Relaxed structures from a DFT study of AlCl3 adsorbed on TiN(111), with a full layer of NH in the places of the next N

They can include metastable forms and reference structures, such as a clean host or a free molecule. Learned potentials proposed many of the starting structures, and made any amorphous part.

A slab (H12N48O12Ti48), relaxed in r2SCAN+rVV10 with the first 48 atoms held:
120
Lattice="10.3475 0 0 -5.1737 8.9612 0 0 0 27" pbc="T T F"
O 1.725 0 5
O 6.898 0 5
O -0.862 1.494 5
O 4.311 1.494 5
O 1.725 2.987 5
O 6.898 2.987 5
O -0.862 4.481 5
O 4.311 4.481 5
O -3.449 5.974 5
O 1.725 5.974 5
O -0.862 7.468 5
O 4.311 7.468 5
Ti 3.449 0 5.95
Ti 8.623 0 5.95
Ti 0.862 1.494 5.95
Ti 6.036 1.494 5.95
Ti -1.725 2.987 5.95
Ti 3.449 2.987 5.95
Ti 0.862 4.481 5.95
Ti 6.036 4.481 5.95
Ti -1.725 5.974 5.95
Ti 3.449 5.974 5.95
Ti -4.311 7.468 5.95
Ti 0.862 7.468 5.95
N 0 0 7.17
N 5.174 0 7.17
N 2.587 1.494 7.17
N 7.761 1.494 7.17
N 0 2.987 7.17
N 5.174 2.987 7.17
N -2.587 4.481 7.17
N 2.587 4.481 7.17
N 0 5.974 7.17
N 5.174 5.974 7.17
N -2.587 7.468 7.17
N 2.587 7.468 7.17
Ti 1.725 0 8.389
Ti 6.898 0 8.389
Ti -0.862 1.494 8.389
Ti 4.311 1.494 8.389
Ti 1.725 2.987 8.389
Ti 6.898 2.987 8.389
Ti -0.862 4.481 8.389
Ti 4.311 4.481 8.389
Ti -3.449 5.974 8.389
Ti 1.725 5.974 8.389
Ti -0.862 7.468 8.389
Ti 4.311 7.468 8.389
N 8.622 0.001 9.613
N 0.87 1.495 9.613
N 6.035 1.494 9.611
N -1.72 2.982 9.613
N 3.452 2.99 9.61
N 0.866 4.48 9.61
N 6.034 4.486 9.614
N -1.727 5.972 9.612
N 3.452 5.983 9.61
N -4.312 7.469 9.613
N 0.857 7.464 9.606
N -1.731 8.96 9.612
Ti 0.004 0.012 10.833
Ti 2.605 1.503 10.842
Ti 7.754 1.5 10.83
Ti 0.008 2.99 10.839
Ti 5.18 2.992 10.845
Ti 2.599 4.495 10.815
Ti 7.764 4.465 10.828
Ti -0.005 5.968 10.844
Ti 5.172 5.984 10.847
Ti -2.587 7.459 10.829
Ti 2.566 7.474 10.83
Ti -0.002 8.955 10.828
N -0.863 4.488 12.046
N 1.726 5.969 12.048
N -0.863 7.47 12.049
N 6.911 0 12.051
N -0.866 1.501 12.052
N 4.321 1.489 12.051
N 1.72 2.975 12.05
N 6.905 2.985 12.059
N 4.31 4.476 12.054
N 6.888 5.987 12.054
N 4.308 7.471 12.053
N -3.453 8.96 12.053
Ti 5.989 1.468 13.223
Ti -1.702 3.038 13.252
Ti 3.449 2.987 13.278
Ti 0.868 4.481 13.273
Ti 6.04 4.477 13.287
Ti -1.725 5.984 13.277
Ti 3.443 5.957 13.281
Ti 0.859 7.463 13.282
Ti 3.497 8.897 13.268
Ti -1.722 8.96 13.277
Ti 0.824 1.443 13.372
Ti -4.337 7.516 13.377
N 10.317 0.003 14.288
N 2.594 1.496 14.355
N 0.007 3.003 14.356
N 5.193 2.967 14.358
N -2.585 4.491 14.354
N 2.59 4.473 14.358
N 0 5.972 14.35
N 5.17 5.958 14.36
N -2.581 7.466 14.364
N 2.577 7.459 14.35
N 0.001 8.958 14.353
N 7.816 1.58 14.567
H 8.505 1.139 15.18
H 7.109 1.942 15.204
H 2.577 1.466 15.369
H -0.03 3.011 15.37
H 5.071 2.989 15.366
H -2.576 4.488 15.368
H 2.559 4.462 15.372
H -0.001 5.959 15.365
H 5.147 5.969 15.374
H -2.575 7.477 15.379
H 2.608 7.46 15.364
H 0 8.955 15.368

A slab (AlCl3H12N48O12Ti48), relaxed in rev-vdW-DF2 with the first 48 atoms held:
124
Lattice="10.362 0 0 -5.181 8.9737 0 0 0 31.0434" pbc="T T F"
O 1.727 0 5.007
O 6.908 0 5.007
O -0.863 1.496 5.007
O 4.317 1.496 5.007
O 1.727 2.991 5.007
O 6.908 2.991 5.007
O -0.863 4.487 5.007
O 4.317 4.487 5.007
O -3.454 5.982 5.007
O 1.727 5.982 5.007
O -0.863 7.479 5.007
O 4.317 7.479 5.007
Ti 3.454 0 5.958
Ti 8.635 0 5.958
Ti 0.863 1.496 5.958
Ti 6.045 1.496 5.958
Ti -1.727 2.991 5.958
Ti 3.454 2.991 5.958
Ti 0.863 4.487 5.958
Ti 6.045 4.487 5.958
Ti -1.727 5.982 5.958
Ti 3.454 5.982 5.958
Ti -4.317 7.479 5.958
Ti 0.863 7.479 5.958
N 0 0 7.18
N 5.181 0 7.18
N 2.591 1.496 7.18
N 7.772 1.496 7.18
N 0 2.991 7.18
N 5.181 2.991 7.18
N -2.591 4.487 7.18
N 2.591 4.487 7.18
N 0 5.982 7.18
N 5.181 5.982 7.18
N -2.591 7.479 7.18
N 2.591 7.479 7.18
Ti 1.727 0 8.401
Ti 6.908 0 8.401
Ti -0.863 1.496 8.401
Ti 4.317 1.496 8.401
Ti 1.727 2.991 8.401
Ti 6.908 2.991 8.401
Ti -0.863 4.487 8.401
Ti 4.317 4.487 8.401
Ti -3.454 5.982 8.401
Ti 1.727 5.982 8.401
Ti -0.863 7.479 8.401
Ti 4.317 7.479 8.401
N 3.455 0 9.623
N 8.637 0.001 9.627
N 0.869 1.494 9.625
N 6.047 1.496 9.624
N -1.726 2.989 9.625
N 3.454 2.993 9.622
N 0.863 4.484 9.624
N 6.042 4.493 9.622
N -1.729 5.982 9.624
N 3.453 5.986 9.624
N -4.318 7.482 9.624
N 0.862 7.474 9.624
Ti 5.188 2.999 10.846
Ti 2.592 4.49 10.837
Ti 7.763 4.481 10.844
Ti -2.59 7.477 10.84
Ti 0.007 8.97 10.844
Ti 0.003 0.007 10.863
Ti 2.605 1.502 10.853
Ti 7.772 1.493 10.852
Ti 0.004 2.98 10.852
Ti -0.007 5.974 10.853
Ti 5.18 5.997 10.852
Ti 2.584 7.485 10.856
N 1.723 0.002 12.068
N 6.922 0.007 12.08
N 4.324 1.503 12.059
N 9.496 1.49 12.08
N 1.721 2.985 12.07
N 6.905 2.996 12.064
N -0.873 4.479 12.065
N 4.316 4.486 12.06
N -3.457 5.992 12.069
N 1.724 5.983 12.062
N -0.859 7.479 12.061
N 4.327 7.479 12.069
Ti 5.994 1.522 13.25
Ti 3.453 0.003 13.272
Ti 0.854 1.487 13.345
Ti -1.716 3.042 13.25
Ti 3.441 2.998 13.311
Ti 0.869 4.496 13.302
Ti 6.042 4.495 13.306
Ti -1.728 5.998 13.307
Ti 3.454 5.983 13.282
Ti -4.316 7.492 13.344
Ti 0.873 7.493 13.315
Ti 3.51 8.936 13.312
N 5.186 0.015 14.379
N 2.598 1.502 14.366
N -0.017 3.004 14.359
N 5.175 2.995 14.375
N -2.587 4.483 14.373
N 2.587 4.493 14.377
N 0.001 5.988 14.377
N 5.181 5.972 14.367
N -2.573 7.476 14.364
N 2.585 7.47 14.363
N -5.164 8.969 14.458
N 7.776 1.423 14.557
H 7.092 0.913 15.138
H 8.333 1.897 15.292
H 2.62 1.399 15.389
H -0.024 3.013 15.388
H 5.176 2.984 15.4
H -2.583 4.487 15.398
H 2.599 4.509 15.402
H -0.001 5.979 15.402
H 5.091 5.998 15.391
H 2.682 7.403 15.387
H -2.566 7.562 15.39
H -0.147 8.964 15.394
Al -5.129 8.967 16.324
Cl -0.837 1.786 17.228
Cl 4.152 7.291 17.211
Cl -3.128 8.893 17.202

A slab (AlCl3H12N48O12Ti48), relaxed in vdW-DF2 with the first 48 atoms held:
124
Lattice="10.6041 0 0 -5.3021 9.1834 0 0 0 31.7688" pbc="T T F"
O 1.768 0 5.124
O 7.069 0 5.124
O -0.883 1.531 5.124
O 4.418 1.531 5.124
O 1.768 3.061 5.124
O 7.069 3.061 5.124
O -0.883 4.592 5.124
O 4.418 4.592 5.124
O -3.535 6.122 5.124
O 1.768 6.122 5.124
O -0.883 7.653 5.124
O 4.418 7.653 5.124
Ti 3.534 0 6.098
Ti 8.837 0 6.098
Ti 0.883 1.531 6.098
Ti 6.186 1.531 6.098
Ti -1.768 3.061 6.098
Ti 3.534 3.061 6.098
Ti 0.883 4.592 6.098
Ti 6.186 4.592 6.098
Ti -1.768 6.122 6.098
Ti 3.534 6.122 6.098
Ti -4.418 7.653 6.098
Ti 0.883 7.653 6.098
N 0 0 7.348
N 5.302 0 7.348
N 2.651 1.531 7.348
N 7.953 1.531 7.348
N 0 3.061 7.348
N 5.302 3.061 7.348
N -2.651 4.592 7.348
N 2.651 4.592 7.348
N 0 6.122 7.348
N 5.302 6.122 7.348
N -2.651 7.653 7.348
N 2.651 7.653 7.348
Ti 1.768 0 8.597
Ti 7.069 0 8.597
Ti -0.883 1.531 8.597
Ti 4.418 1.531 8.597
Ti 1.768 3.061 8.597
Ti 7.069 3.061 8.597
Ti -0.883 4.592 8.597
Ti 4.418 4.592 8.597
Ti -3.535 6.122 8.597
Ti 1.768 6.122 8.597
Ti -0.883 7.653 8.597
Ti 4.418 7.653 8.597
N 0.89 1.527 9.847
N 6.188 1.53 9.849
N 3.536 3.063 9.846
N 8.838 3.057 9.849
N 0.885 4.588 9.847
N 6.181 4.599 9.845
N -1.771 6.122 9.847
N 3.535 6.127 9.848
N 0.881 7.647 9.849
N -4.42 7.657 9.848
N -1.767 9.182 9.847
N 8.839 0.001 9.852
Ti 0.002 0.011 11.127
Ti 2.665 1.539 11.106
Ti 7.951 1.524 11.103
Ti 0.013 3.042 11.098
Ti 5.313 3.066 11.106
Ti 2.656 4.599 11.082
Ti 7.938 4.582 11.087
Ti -0.01 6.107 11.108
Ti 5.302 6.142 11.11
Ti -2.653 7.647 11.091
Ti 2.643 7.661 11.108
Ti 0.002 9.177 11.094
N 4.421 1.536 12.337
N 1.764 3.057 12.347
N 7.07 3.06 12.348
N -0.891 4.581 12.336
N 4.418 4.591 12.338
N -3.536 6.13 12.348
N 1.766 6.121 12.34
N -0.882 7.652 12.338
N 1.76 0.002 12.351
N 7.082 0.008 12.357
N 9.72 1.525 12.365
N 4.428 7.662 12.356
Ti -1.725 3.14 13.519
Ti 3.534 0.003 13.583
Ti 6.137 1.55 13.577
Ti 3.526 3.067 13.623
Ti 0.905 4.603 13.623
Ti 6.193 4.599 13.629
Ti -1.772 6.147 13.623
Ti 3.538 6.125 13.593
Ti 0.891 7.667 13.63
Ti 3.601 9.147 13.631
Ti 0.87 1.518 13.681
Ti -4.424 7.674 13.676
N 5.291 0.001 14.682
N 2.662 1.54 14.676
N -0.01 3.08 14.667
N 5.294 3.07 14.686
N -2.642 4.58 14.682
N 2.652 4.599 14.691
N 0.001 6.125 14.685
N 5.304 6.11 14.68
N -2.635 7.647 14.679
N 2.641 7.644 14.674
N 0.018 0.003 14.802
N 7.871 1.423 14.911
H 7.465 0.765 15.577
H 8.303 2.091 15.558
H 5.203 0.003 15.699
H 2.696 1.46 15.694
H -0.049 3.092 15.689
H 5.308 3.056 15.706
H -2.616 4.594 15.703
H 2.668 4.609 15.711
H -0.005 6.115 15.706
H 5.228 6.118 15.699
H 2.719 7.559 15.69
H -2.612 7.721 15.698
Al 0.039 0.014 16.704
Cl -0.872 1.814 17.6
Cl 4.258 7.492 17.573
Cl -3.24 9.127 17.569

A slab (H12N48O12Ti48), relaxed in vdW-DF2 with the first 48 atoms held:
120
Lattice="10.6041 0 0 -5.3021 9.1834 0 0 0 31.7688" pbc="T T F"
O 1.768 0 5.124
O 7.069 0 5.124
O -0.883 1.531 5.124
O 4.418 1.531 5.124
O 1.768 3.061 5.124
O 7.069 3.061 5.124
O -0.883 4.592 5.124
O 4.418 4.592 5.124
O -3.535 6.122 5.124
O 1.768 6.122 5.124
O -0.883 7.653 5.124
O 4.418 7.653 5.124
Ti 3.534 0 6.098
Ti 8.837 0 6.098
Ti 0.883 1.531 6.098
Ti 6.186 1.531 6.098
Ti -1.768 3.061 6.098
Ti 3.534 3.061 6.098
Ti 0.883 4.592 6.098
Ti 6.186 4.592 6.098
Ti -1.768 6.122 6.098
Ti 3.534 6.122 6.098
Ti -4.418 7.653 6.098
Ti 0.883 7.653 6.098
N 0 0 7.348
N 5.302 0 7.348
N 2.651 1.531 7.348
N 7.953 1.531 7.348
N 0 3.061 7.348
N 5.302 3.061 7.348
N -2.651 4.592 7.348
N 2.651 4.592 7.348
N 0 6.122 7.348
N 5.302 6.122 7.348
N -2.651 7.653 7.348
N 2.651 7.653 7.348
Ti 1.768 0 8.597
Ti 7.069 0 8.597
Ti -0.883 1.531 8.597
Ti 4.418 1.531 8.597
Ti 1.768 3.061 8.597
Ti 7.069 3.061 8.597
Ti -0.883 4.592 8.597
Ti 4.418 4.592 8.597
Ti -3.535 6.122 8.597
Ti 1.768 6.122 8.597
Ti -0.883 7.653 8.597
Ti 4.418 7.653 8.597
N 6.186 1.531 9.848
N -1.761 3.055 9.85
N 3.537 3.065 9.847
N 0.888 4.59 9.847
N -1.77 6.12 9.849
N 3.539 6.132 9.846
N 0.878 7.649 9.841
N -4.418 7.655 9.85
N -1.773 9.182 9.85
N 8.837 0.002 9.85
N 0.893 1.532 9.85
N 6.184 4.598 9.851
Ti 0.012 0.017 11.104
Ti 2.673 1.546 11.112
Ti 7.947 1.539 11.097
Ti 0.012 3.061 11.112
Ti 5.309 3.07 11.111
Ti 2.668 4.611 11.077
Ti 7.959 4.571 11.093
Ti -0.006 6.114 11.115
Ti 5.302 6.139 11.121
Ti -2.652 7.641 11.097
Ti 2.625 7.66 11.095
Ti 0.001 9.173 11.091
N 7.082 0.002 12.347
N 4.431 1.524 12.345
N 1.765 3.051 12.342
N -0.887 4.596 12.341
N 4.415 4.586 12.348
N 1.768 6.116 12.342
N 7.061 6.133 12.347
N -0.884 7.654 12.343
N 4.413 7.657 12.348
N -3.538 9.182 12.349
N -0.888 1.539 12.351
N 7.077 3.057 12.356
Ti 6.125 1.502 13.542
Ti -1.744 3.113 13.586
Ti 3.529 3.063 13.609
Ti 0.889 4.589 13.597
Ti 6.187 4.585 13.614
Ti -1.772 6.129 13.605
Ti 3.523 6.098 13.61
Ti 0.876 7.646 13.618
Ti 3.583 9.099 13.581
Ti -1.77 9.178 13.602
Ti 0.836 1.466 13.724
Ti 6.156 7.701 13.729
N 5.273 9.182 14.624
N 2.655 1.531 14.694
N 5.315 3.042 14.691
N 0.011 3.077 14.695
N -2.651 4.604 14.691
N 2.652 4.583 14.699
N -0.002 6.119 14.688
N 5.297 6.104 14.7
N -2.649 7.649 14.705
N 2.639 7.641 14.688
N -0.003 9.177 14.69
N 8.016 1.634 14.94
H 8.703 1.185 15.552
H 7.318 1.994 15.589
H 5.303 0.004 15.71
H 2.665 1.511 15.713
H -0.023 3.094 15.714
H 5.23 3.053 15.708
H -2.644 4.596 15.711
H 2.625 4.577 15.718
H 0.001 6.104 15.707
H 5.271 6.102 15.719
H 2.668 7.649 15.707
H -2.619 7.663 15.724
